Relaxed structures: F-43m ZnTe(110) on F-43m TiNiSn(110)

1 cell of ZnTe(110) on 1 of TiNiSn(110), with [1-10] along [1-10]; the film is strained by −3.2% and −3.2% in the plane and +2.5% along its normal. The learned potential PET-MAD placed the film on the substrate, for up to three pairs of terminations. DFT then relaxed up to 6 Å on each side of the interface, with the rest of the substrate held and the rest of the film rigid, and the same atoms of each slab alone.

The interface (11 Ni, 11 Sn, 9 Te, 11 Ti and 9 Zn atoms), relaxed in r2SCAN+rVV10:
51
Lattice="4.1671 0 0 0 5.8931 0 0 0 56" pbc="T T F"
Sn 0.001 2.871 7.5
Ni 2.085 4.353 7.775
Ti 0.001 5.792 7.787
Ni 0 1.463 9.723
Ti 2.086 2.945 9.691
Sn 2.084 0.012 9.762
Ti 0.001 0.003 11.82
Sn 0 2.948 11.799
Ni 2.084 4.418 11.817
Sn 2.084 0 13.883
Ni 0 1.473 13.883
Ti 2.084 2.947 13.883
Ti 0 0 15.967
Sn 0 2.947 15.967
Ni 2.084 4.42 15.967
Sn 2.084 0 18.05
Ni 0 1.473 18.05
Ti 2.084 2.947 18.05
Ti 0 0 20.134
Sn 0 2.947 20.134
Ni 2.084 4.42 20.134
Sn 2.084 0 22.217
Ni 0 1.473 22.217
Ti 2.084 2.947 22.217
Sn 0 2.939 24.304
Ni 2.083 4.418 24.292
Ti 0 5.883 24.285
Sn 2.083 0.026 26.343
Ni 4.167 1.461 26.387
Ti 2.083 2.962 26.396
Ni 2.083 4.461 28.373
Ti 4.166 5.891 28.439
Sn 4.166 2.956 28.463
Zn 4.164 1.542 30.646
Te 2.081 5.663 30.581
Zn 2.082 4.289 32.819
Te 4.166 2.754 32.9
Te 2.083 5.685 35.049
Zn 0 1.321 35.087
Te 4.166 2.751 37.27
Zn 2.083 4.285 37.269
Zn 0 1.338 39.474
Te 2.083 5.697 39.474
Te 4.166 2.751 41.679
Zn 2.083 4.285 41.679
Zn 4.165 1.317 43.843
Te 2.08 5.667 43.913
Te 4.162 2.751 46.032
Zn 2.079 4.31 46.193
Zn 4.153 0.85 47.749
Te 2.071 5.503 48.529

The strained slab of F-43m ZnTe(110) alone (9 Te and 9 Zn atoms), relaxed in r2SCAN+rVV10:
18
Lattice="4.1671 0 0 0 5.8931 0 0 0 32" pbc="T T F"
Te 2.077 5.5 6.948
Zn 4.16 0.852 7.725
Zn 2.082 4.307 9.282
Te 4.165 2.751 9.442
Zn 0 1.319 11.629
Te 2.084 5.668 11.564
Te 0 2.75 13.793
Zn 2.084 4.284 13.793
Zn 0.001 1.338 15.998
Te 2.084 5.697 15.998
Te 0 2.75 18.203
Zn 2.084 4.284 18.203
Zn 4.166 1.316 20.367
Te 2.081 5.667 20.437
Te 4.163 2.75 22.556
Zn 2.08 4.309 22.717
Zn 4.154 0.849 24.273
Te 2.072 5.503 25.052
